Relaxed structures from a DFT study of interstitial H near the interface of SiO2 on Si(001) (model 3)

They can include metastable forms and reference structures, such as a clean host or a free molecule. Learned potentials proposed many of the starting structures, and made any amorphous part.

A periodic cell (H13O138Si266, charge -1), relaxed in HSE06:
417
Lattice="10.8886 10.8886 0 -10.8886 10.8886 0 0.5359 0.1607 30.0152" pbc="T T T"
O -8.077 8.192 0.166
O 2.812 8.188 0.174
O -2.577 2.707 0.274
O -2.571 13.598 0.275
Si 1.655 7.098 0.619
Si -6.958 9.313 0.637
Si 3.932 9.311 0.64
Si -6.486 15.008 0.649
Si 4.406 15.018 0.636
Si 1.653 17.992 0.612
Si 1.28 1.284 0.712
Si 1.292 12.168 0.727
Si -3.429 7.38 0.795
Si -1.739 9.112 0.756
Si -3.642 12.455 0.79
Si 7.241 12.452 0.786
Si -1.456 14.67 0.844
Si -3.427 18.27 0.796
Si -1.74 20.003 0.755
Si -1.464 3.775 0.857
Si 2.823 5.418 1.868
Si 2.826 16.313 1.861
Si -2.569 5.519 1.999
Si -5.31 8.212 1.958
Si 0.089 8.209 1.983
Si 5.579 8.208 1.958
Si -8.071 10.916 1.978
Si 2.827 10.913 1.988
Si -2.565 16.407 1.994
Si 0.09 19.1 1.982
Si -2.585 10.849 2.11
Si 8.3 10.848 2.111
Si -5.218 13.659 2.07
Si 5.668 13.663 2.062
Si 0.047 2.613 2.183
Si 0.055 13.514 2.178
Si 1.49 4.084 3.328
Si -6.665 6.768 3.275
Si 4.224 6.765 3.276
Si -6.668 12.271 3.333
Si 4.226 12.275 3.334
Si 1.496 14.98 3.326
Si -3.915 4.162 3.413
Si -1.17 6.791 3.39
Si -9.434 9.566 3.36
Si -4.045 9.569 3.417
Si 1.455 9.564 3.36
Si 6.842 9.567 3.417
Si -3.911 15.052 3.412
Si -1.169 17.68 3.388
Si -1.249 12.163 3.521
Si 9.633 12.157 3.529
Si 2.854 8.153 4.65
Si 0.167 5.431 4.745
Si -5.333 5.472 4.735
Si -8.034 8.155 4.65
Si -2.607 8.169 4.699
Si -8.033 13.625 4.702
Si 2.857 13.627 4.7
Si 0.17 16.322 4.744
Si -5.331 16.36 4.735
Si -2.607 19.056 4.698
Si -2.598 2.739 4.768
Si 0.145 10.85 4.822
Si -5.357 10.932 4.77
Si 5.533 10.933 4.77
Si -2.594 13.627 4.765
Si 0.144 21.736 4.826
Si -1.205 4.075 6.102
Si -3.957 6.824 6.087
Si 1.524 6.811 6.073
Si -6.709 9.52 6.069
Si -1.256 9.497 6.115
Si 4.178 9.52 6.066
Si -9.385 12.264 6.097
Si -3.971 12.281 6.113
Si 1.505 12.264 6.094
Si 6.916 12.28 6.115
Si -6.678 14.982 6.082
Si -1.202 14.964 6.101
Si 4.21 14.982 6.082
Si -3.957 17.712 6.088
Si 1.524 17.7 6.073
Si -1.257 20.383 6.117
Si -2.588 5.442 7.431
Si 0.133 8.144 7.439
Si -5.325 8.186 7.443
Si 5.561 8.187 7.44
Si -8.048 10.884 7.446
Si 2.84 10.884 7.443
Si -2.587 16.329 7.43
Si 0.132 19.03 7.44
Si 0.14 2.716 7.471
Si 2.865 5.456 7.456
Si -2.601 10.898 7.456
Si 8.286 10.897 7.456
Si -5.322 13.636 7.458
Si 0.143 13.603 7.469
Si 5.564 13.635 7.459
Si 2.864 16.343 7.456
Si 1.507 4.081 8.809
Si -1.218 6.783 8.793
Si 4.223 6.821 8.823
Si -3.971 9.547 8.812
Si 1.476 9.522 8.798
Si 6.911 9.548 8.81
Si -1.232 12.247 8.829
Si 9.652 12.248 8.828
Si -6.685 12.261 8.783
Si 4.201 12.258 8.783
Si -3.94 14.982 8.809
Si 1.508 14.966 8.81
Si 6.947 14.982 8.809
Si -1.22 17.67 8.794
Si 4.224 17.706 8.823
Si 1.473 20.41 8.797
Si -2.594 8.149 10.123
Si -2.601 19.037 10.118
Si 0.139 5.426 10.159
Si 2.842 8.185 10.176
Si -5.34 10.929 10.155
Si 0.133 10.873 10.177
Si 5.544 10.928 10.157
Si -8.013 13.615 10.169
Si -2.596 13.619 10.19
Si 2.876 13.61 10.171
Si 8.288 13.619 10.19
Si -5.288 16.344 10.172
Si 0.137 16.309 10.157
Si 5.599 16.34 10.173
Si 2.839 19.069 10.171
Si 0.128 21.761 10.172
Si -1.213 4.086 11.537
Si -3.925 6.81 11.527
Si 1.505 6.772 11.518
Si -1.25 9.488 11.494
Si 9.624 9.492 11.484
Si -6.7 9.582 11.512
Si 4.191 9.582 11.524
Si -9.37 12.237 11.505
Si 1.525 12.233 11.515
Si -4.007 12.284 11.539
Si 6.872 12.288 11.54
Si -6.64 14.978 11.531
Si -1.213 14.975 11.543
Si 4.25 14.971 11.534
Si -3.926 17.7 11.53
Si 1.502 17.656 11.513
Si 0.172 2.702 12.845
Si 0.09 8.091 12.845
Si -5.317 8.212 12.807
Si 5.576 8.213 12.819
Si -2.669 10.834 12.798
Si 8.206 10.836 12.794
Si 0.176 13.591 12.849
Si 0.07 18.972 12.821
Si -2.567 5.448 12.912
Si 2.914 5.452 12.892
Si -8.04 10.916 12.934
Si -2.569 16.339 12.917
Si 2.909 16.331 12.887
Si 2.856 10.919 12.953
Si -5.321 13.661 12.976
Si 5.561 13.658 12.992
Si -1.276 12.189 14.048
Si 9.594 12.197 14.037
Si 1.433 20.318 14.114
Si 1.567 4.046 14.209
Si 4.282 6.885 14.218
Si 1.466 9.424 14.154
Si -4.001 9.513 14.235
Si 6.886 9.523 14.246
Si 1.565 14.935 14.221
Si 4.273 17.772 14.201
Si -1.222 6.782 14.316
Si -3.924 15.045 14.336
Si 6.972 15.046 14.337
Si -1.231 17.684 14.32
Si -6.684 12.29 14.355
Si 4.205 12.288 14.389
Si 0.005 10.745 15.379
Si 10.881 10.756 15.355
Si -2.498 13.554 15.496
Si 8.392 13.557 15.507
Si 2.808 19.059 15.519
Si 0.226 5.386 15.57
Si -5.131 5.754 15.65
Si -2.638 8.175 15.626
Si 2.866 8.191 15.574
Si 8.256 8.197 15.636
Si -5.303 10.894 15.649
Si 0.214 16.277 15.569
Si 3.06 2.969 15.732
Si 5.771 5.758 15.663
Si 5.591 10.891 15.682
Si 3.041 13.857 15.762
O 1.069 0.921 16.001
O 1.052 11.777 16.097
Si -0.768 3.642 16.759
Si -0.783 14.537 16.755
Si 4.223 4.615 16.874
Si 1.798 6.554 16.881
Si -6.879 9.63 16.869
Si -1.491 9.741 16.877
Si 9.404 9.768 16.889
Si -3.613 12.033 16.883
Si 7.271 12.048 16.905
Si 4.211 15.518 16.877
Si 1.772 17.449 16.889
Si 4.063 9.643 16.974
Si 0.84 1.999 17.19
O 2.355 2.587 17.213
Si 6.893 7.154 17.244
Si 0.81 12.903 17.236
O 2.324 13.498 17.244
Si -3.98 7.12 17.252
O 2.991 5.566 17.405
O -2.542 10.896 17.394
O 8.36 10.926 17.408
O 3 16.501 17.408
H -7.787 10.571 17.58
H 3.11 10.605 17.591
H -1.203 4.024 18.115
O -5.886 14.859 18.149
H -1.206 14.933 18.108
O 1.05 7.181 18.18
O -0.909 8.967 18.196
O -4.121 12.894 18.166
O 6.724 12.925 18.152
O 4.999 14.923 18.16
O 1.042 18.074 18.2
O -0.889 19.873 18.192
Si -5.51 8.539 18.373
O 0.348 1.154 18.47
Si 5.396 8.501 18.501
O 0.285 12.13 18.551
O -3.37 4.446 18.949
O -1.348 6.42 18.934
Si -0.289 7.656 18.932
Si -4.557 14.288 18.858
Si 6.274 14.275 18.91
O -3.339 15.358 18.854
O -1.369 17.324 18.933
Si -0.308 18.553 18.941
Si -2.92 6.003 19.135
Si -2.948 16.927 19.114
O -4.912 9.824 19.224
O 4.722 7.309 19.416
O -6.112 7.519 19.516
O 6.099 9.582 19.474
Si 0.148 1.192 20.073
Si 0.027 12.113 20.142
O 0.124 8.111 20.422
O 5.785 13.948 20.385
O -4.938 13.97 20.377
O 0.069 18.984 20.447
O -1.562 12.046 20.511
O 9.501 12.23 20.514
O 0.942 2.486 20.558
O -3.171 6.346 20.716
Si -5.237 10.395 20.711
O -10.153 10.687 20.656
O 0.692 10.75 20.717
O 0.664 13.466 20.71
O -3.24 17.207 20.698
O -6.2 11.688 20.756
O 7.098 11.311 20.881
Si 4.367 7.6 20.994
Si 5.716 10.247 21.006
O 4.674 11.558 21.007
Si -6.328 7.666 21.12
O 3.261 13.756 21.065
O -7.484 13.96 21.052
O 4.348 9.163 21.212
Si -6.075 13.23 21.24
O 2.906 6.968 21.298
Si 4.732 13.12 21.295
Si -0.049 20.333 21.34
Si 0.055 9.415 21.372
O -3.84 10.843 21.36
O 1.628 15.812 21.399
O -5.991 9.205 21.517
O 9.28 9.822 21.49
Si 8.554 11.291 21.457
O 3.042 18.13 21.453
Si 1.894 3.205 21.613
Si -2.289 11.113 21.628
Si 1.804 14.19 21.59
O 1.465 4.771 21.653
O -1.519 9.695 21.658
O 5.445 6.808 21.938
O -5.359 6.71 21.978
Si -3.978 17.078 22.144
Si -3.866 6.133 22.169
H 6.307 9.661 22.247
Si 2.329 16.951 22.3
Si 2.291 5.957 22.366
O -3.892 4.583 22.639
O -4.014 15.522 22.64
O 0.808 9.133 22.761
O -5.573 13.352 22.772
O 5.21 13.457 22.814
O 0.641 20.07 22.771
O 1.707 2.47 23.04
O 8.647 11.846 22.985
O -2.154 11.826 23.061
O 1.498 13.722 23.105
O 3.469 16.163 23.134
O 3.505 5.231 23.152
O -3.152 6.987 23.349
O -3.222 17.873 23.347
O 1.324 17.607 23.371
O 1.393 6.692 23.485
Si -4.669 14.404 23.609
Si 6.217 14.42 23.608
H 1.968 2.936 23.836
H 1.994 14.109 23.829
Si 0.615 18.947 23.92
Si 0.694 8.063 23.956
O -0.84 7.742 24.267
O -0.888 18.563 24.278
Si 8.075 12.111 24.449
O -3.601 13.515 24.437
Si -2.785 12.122 24.505
O 7.228 13.492 24.459
Si 3.924 5.088 24.686
Si -2.291 7.246 24.692
O -5.577 15.165 24.712
O 5.363 15.3 24.675
Si 3.933 16.03 24.658
Si -2.356 18.105 24.687
O 7.171 10.844 24.952
O -3.723 10.86 24.955
O 1.336 19.506 25.241
O 2.723 4.21 25.34
O 1.364 8.66 25.281
O 2.77 15.116 25.337
O 4.047 17.486 25.333
O 4.084 6.535 25.37
O 9.339 12.338 25.449
O -2.169 5.852 25.525
O -1.547 12.321 25.525
O -2.242 16.712 25.532
O -2.922 8.414 25.635
O 7.941 8.39 25.646
O -5.441 8.844 25.747
O 5.431 8.83 25.749
H -8.104 10.607 25.817
Si -4.003 9.586 25.925
Si 6.871 9.577 25.916
H 2.858 10.607 25.899
O 0.755 2.681 26.168
O 0.767 13.594 26.17
Si -6.354 7.679 26.427
Si 4.551 7.651 26.441
Si -8.778 9.439 26.393
Si 2.157 9.441 26.445
Si -0.752 2.229 26.602
Si 2.024 3.562 26.634
Si -0.723 13.13 26.641
Si 2.043 14.47 26.622
O -1.543 3.612 26.952
Si -1.927 5.192 26.981
O -7.661 8.423 27.03
O -1.533 14.502 26.975
Si -1.936 16.078 26.986
O 3.24 8.378 27.059
O -3.96 10.191 27.438
O 6.913 10.182 27.432
O -7.772 13.51 27.36
O 3.118 13.516 27.354
O 5.295 15.039 27.435
O -5.513 6.837 27.544
O -5.594 15.043 27.453
O 1.063 20.845 27.521
O 1.612 4.761 27.623
O 5.408 6.837 27.566
O 1.106 9.959 27.571
O 1.627 15.673 27.607
O -0.713 6.015 27.705
O -0.709 16.913 27.676
O -3.294 5.372 27.821
O 10.308 12.062 27.833
O -5.522 12.337 27.772
O 5.364 12.336 27.776
O -0.524 12.082 27.872
O -3.28 16.238 27.866
Si -6.323 13.713 28.036
Si 4.567 13.714 28.03
Si -4.863 16.336 28.126
Si 6.014 16.341 28.1
Si 11.006 10.774 28.543
Si -4.737 11.12 28.509
Si 6.147 11.114 28.505
Si 0.563 5.52 28.576
Si 0.141 10.773 28.577
Si 0.564 16.421 28.557
O -0.964 9.75 29.197
O 9.923 9.75 29.197
O 1.37 6.712 29.314
O -5.784 10.187 29.323
O 5.098 10.188 29.325
O 1.364 17.61 29.307
H -3.174 7.284 29.381
H -3.173 18.178 29.381
O -3.682 11.815 29.507
O 7.205 11.807 29.505
O -0.001 4.459 29.643
O -6.482 14.012 29.621
O 4.403 14.024 29.612
O -0.006 15.356 29.621
O -5.122 16.247 29.731
O 5.768 16.252 29.708
H 2.38 2.403 29.778
O -9.932 11.265 29.832
H 2.383 13.259 29.76
O 0.951 11.239 29.892
